Relaxed crystal structures

Tl2Hg3Te4 (C2/c), relaxed in r2SCAN:
{"group": "C2/c", "cell": {"a": 13.036, "b": 7.421, "c": 14.243, "beta": 117.2}, "sites": [["Tl", "8f", 0.3679, 0.6594, 0.4512], ["Hg", "4e", 0, 0.6115, 0.25], ["Hg", "8f", 0.1539, 0.1251, 0.3494], ["Te", "8f", 0.1698, 0.846, 0.2374], ["Te", "8f", 0.0825, 0.3887, 0.434]]}

Tl2Hg5Te6 (C2/c), relaxed in r2SCAN:
{"group": "C2/c", "cell": {"a": 13.105, "b": 7.39, "c": 21.447, "beta": 102.2}, "sites": [["Tl", "8f", 0.3158, 0.0059, 0.3661], ["Hg", "4e", 0, 0.9593, 0.25], ["Hg", "8f", 0.1211, 0.4801, 0.3115], ["Hg", "4c", 0.25, 0.25, 0], ["Hg", "4d", 0.25, 0.25, 0.5], ["Te", "8f", 0.1734, 0.201, 0.245], ["Te", "8f", 0.0313, 0.7475, 0.3634], ["Te", "8f", 0.3388, 0.4956, 0.4394]]}

Tl2Hg3Te2Se2 (C2/c), relaxed in r2SCAN:
{"group": "C2/c", "cell": {"a": 12.65, "b": 7.103, "c": 14.37, "beta": 116.63}, "sites": [["Tl", "8f", 0.356, 0.6386, 0.4355], ["Hg", "4e", 0, 0.6297, 0.25], ["Hg", "8f", 0.1564, 0.1268, 0.3458], ["Se", "8f", 0.1733, 0.8517, 0.2445], ["Te", "8f", 0.0834, 0.3985, 0.4307]]}

Tl2Hg6Te7 (P-421m), relaxed in r2SCAN:
{"group": "P-42_1m", "cell": {"a": 15.563, "c": 4.526}, "sites": [["Tl", "4e", 0.1561, 0.3439, 0.2579], ["Hg", "8f", 0.1432, 0.0976, 0.2589], ["Hg", "4e", 0.3984, 0.1016, 0.6154], ["Te", "8f", 0.0748, 0.186, 0.7524], ["Te", "4e", 0.3175, 0.1825, 0.173], ["Te", "2c", 0.5, 0, -0.0492]]}

Tl2Hg6Te7 (P42nm), relaxed in r2SCAN:
{"group": "P4_2nm", "cell": {"a": 15.573, "c": 4.528}, "sites": [["Tl", "4c", 0.3439, 0.3439, 0.262], ["Hg", "8d", 0.3567, 0.0967, 0.2349], ["Hg", "4c", 0.1017, 0.1017, 0.617], ["Te", "8d", 0.4243, 0.1854, 0.7327], ["Te", "4c", 0.1822, 0.1822, 0.1733], ["Te", "2a", 0, 0, 0.952]]}
